Relaxed crystal structures

Sr3Ru2O7 (Cmc21), relaxed in r2SCAN:
{"group": "Cmc2_1", "cell": {"a": 20.459, "b": 5.558, "c": 5.543}, "sites": [["Sr", "4a", 0, 0.2482, 0], ["Sr", "8b", 0.1852, 0.2453, 0.0248], ["Ru", "8b", 0.0969, 0.251, 0.5141], ["O", "4a", 0, 0.2805, 0.5153], ["O", "8b", 0.0902, 0.0298, 0.2339], ["O", "8b", 0.1022, 0.4707, 0.7933], ["O", "8b", 0.1946, 0.229, 0.5135]]}

Ba3Ru2O7 (I4/mmm), relaxed in r2SCAN:
{"group": "I4/mmm", "cell": {"a": 4.032, "c": 21.226}, "sites": [["Ba", "2b", 0, 0, 0.5], ["Ba", "4e", 0, 0, 0.3167], ["Ru", "4e", 0, 0, 0.0949], ["O", "2a", 0, 0, 0], ["O", "8g", 0, 0.5, 0.095], ["O", "4e", 0, 0, 0.1888]]}
